Relaxed structures: monolayer Bi2Te3 on 1T-TaSe2

The learned potential PET-MAD placed the sheet on the contact. DFT then relaxed the sheet and the contact's outer planes.

The sheet on a slab of the contact (Bi24Se76Ta38Te36), relaxed in r2SCAN+rVV10:
174
Lattice="0 15.1453 0 -13.1162 -7.5726 0 0 0 34.7905" pbc="T T F"
Se -9.895 -5.181 7.094
Se -11.966 -2.391 7.094
Se -8.514 -1.993 7.094
Se -5.062 -1.594 7.094
Se -10.585 0.797 7.094
Se -7.133 1.196 7.094
Se -3.682 1.594 7.094
Se -0.23 1.993 7.094
Se -12.656 3.587 7.094
Se -9.204 3.986 7.094
Se -5.753 4.384 7.094
Se -2.301 4.783 7.094
Se -11.275 6.776 7.094
Se -7.824 7.174 7.094
Se -4.372 7.573 7.094
Se -0.92 7.971 7.094
Se -6.443 10.363 7.094
Se -2.991 10.761 7.094
Se -1.611 13.95 7.094
Ta -11.505 -6.377 8.737
Ta -10.125 -3.188 8.737
Ta -6.673 -2.79 8.737
Ta -12.196 -0.399 8.737
Ta -8.744 0 8.737
Ta -5.293 0.399 8.737
Ta -1.841 0.797 8.737
Ta -10.815 2.79 8.737
Ta -7.364 3.188 8.737
Ta -3.912 3.587 8.737
Ta -0.46 3.986 8.737
Ta -12.886 5.58 8.737
Ta -9.434 5.978 8.737
Ta -5.983 6.377 8.737
Ta -2.531 6.775 8.737
Ta -8.054 9.167 8.737
Ta -4.602 9.565 8.737
Ta -1.151 9.964 8.737
Ta -3.221 12.754 8.737
Se -11.735 -4.384 10.371
Se -8.284 -3.986 10.371
Se -10.355 -1.196 10.371
Se -6.903 -0.797 10.371
Se -3.452 -0.399 10.371
Se 0 0 10.371
Se -12.426 1.594 10.371
Se -8.974 1.993 10.371
Se -5.523 2.391 10.371
Se -2.071 2.79 10.371
Se -11.045 4.783 10.371
Se -7.594 5.181 10.371
Se -4.142 5.58 10.371
Se -0.69 5.978 10.371
Se -9.665 7.971 10.371
Se -6.213 8.37 10.371
Se -2.761 8.768 10.371
Se -4.832 11.558 10.371
Se -1.381 11.957 10.371
Se -7.136 1.2 13.258
Se -4.319 7.594 13.32
Se -0.972 8.014 13.322
Se -3.008 10.708 13.321
Se -8.471 -1.915 13.408
Se -3.778 1.604 13.414
Se -9.171 3.906 13.409
Se -9.838 -5.135 13.485
Se -11.968 -2.313 13.474
Se -5.03 -1.538 13.491
Se -10.565 0.742 13.487
Se -0.315 2.03 13.492
Se -5.819 4.39 13.486
Se -11.278 6.696 13.489
Se -7.767 7.129 13.469
Se -6.348 10.45 13.546
Se -1.687 13.921 13.483
Se -12.641 3.461 13.554
Se -2.43 4.829 13.553
Ta -11.519 -6.376 14.948
Ta -0.532 4.23 15.01
Ta -13.068 5.405 15.012
Ta -7.821 9.103 14.995
Ta -9.982 -2.99 15.107
Ta -6.662 -2.483 15.139
Ta -12.427 -0.218 15.086
Ta -8.544 0.127 15.11
Ta -5.506 0.522 15.117
Ta -2.102 0.832 15.119
Ta -10.567 2.624 15.141
Ta -7.365 2.956 15.113
Ta -4.189 3.456 15.148
Ta -9.345 5.75 15.109
Ta -5.72 6.477 15.081
Ta -2.543 7.025 15.138
Ta -4.387 9.451 15.133
Ta -1.37 9.836 15.139
Ta -3.272 12.473 15.089
Se -11.741 -4.359 16.534
Se -0.027 -0.01 16.54
Se -9.649 7.964 16.528
Se -8.269 -3.984 16.633
Se -10.388 -1.104 16.649
Se -2.09 2.812 16.649
Se -11.058 4.765 16.642
Se -3.526 -0.466 16.663
Se -12.444 1.663 16.746
Se -7.508 5.165 16.652
Se -4.895 11.514 16.745
Se -4.084 5.562 16.75
Se -0.711 6.018 16.777
Se -6.182 8.366 16.761
Se -1.412 11.926 16.779
Se -6.908 -0.743 16.939
Se -8.937 1.964 16.939
Se -5.58 2.376 16.946
Se -2.771 8.77 17.019
Te -11.597 -3.802 20.145
Te -7.208 -3.818 20.143
Te -9.408 -0.04 20.15
Te -0.691 -0.036 20.144
Te -11.611 3.735 20.14
Te -7.237 3.745 20.149
Te -2.869 3.764 20.139
Te -9.407 7.523 20.145
Te -5.032 7.524 20.146
Te -0.664 7.553 20.145
Te -2.87 11.323 20.143
Te -5.038 -0.026 20.152
Bi -9.408 -5.082 21.858
Bi -11.594 -1.291 21.868
Bi -7.222 -1.296 21.869
Bi -2.864 -1.293 21.87
Bi -9.418 2.484 21.867
Bi -5.045 2.494 21.87
Bi -0.677 2.496 21.857
Bi -11.606 6.269 21.857
Bi -7.229 6.265 21.867
Bi -2.853 6.277 21.859
Bi -5.04 10.057 21.862
Bi -0.677 10.065 21.862
Te -11.601 -6.345 23.902
Te -9.412 -2.563 23.913
Te -5.043 -2.566 23.923
Te -11.606 1.231 23.925
Te -7.23 1.228 23.917
Te -2.854 1.232 23.914
Te -9.421 5.014 23.912
Te -5.038 5.017 23.922
Te -0.668 5.011 23.922
Te -7.233 8.799 23.919
Te -2.857 8.799 23.926
Te -0.669 12.59 23.924
Bi -11.603 -3.822 25.971
Bi -7.229 -3.825 25.975
Bi -9.418 -0.034 25.976
Bi -5.043 -0.036 25.976
Bi -0.669 -0.035 25.972
Bi -11.605 3.752 25.976
Bi -7.229 3.754 25.975
Bi -2.854 3.755 25.976
Bi -9.416 7.54 25.971
Bi -5.043 7.54 25.977
Bi -0.673 7.538 25.976
Bi -2.856 11.322 25.976
Te -9.416 -5.086 27.689
Te -11.6 -1.301 27.689
Te -7.228 -1.296 27.688
Te -2.854 -1.293 27.689
Te -9.415 2.488 27.689
Te -5.045 2.49 27.688
Te -0.669 2.491 27.689
Te -11.603 6.279 27.69
Te -7.234 6.277 27.688
Te -2.859 6.276 27.694
Te -5.043 10.063 27.694
Te -0.67 10.061 27.694
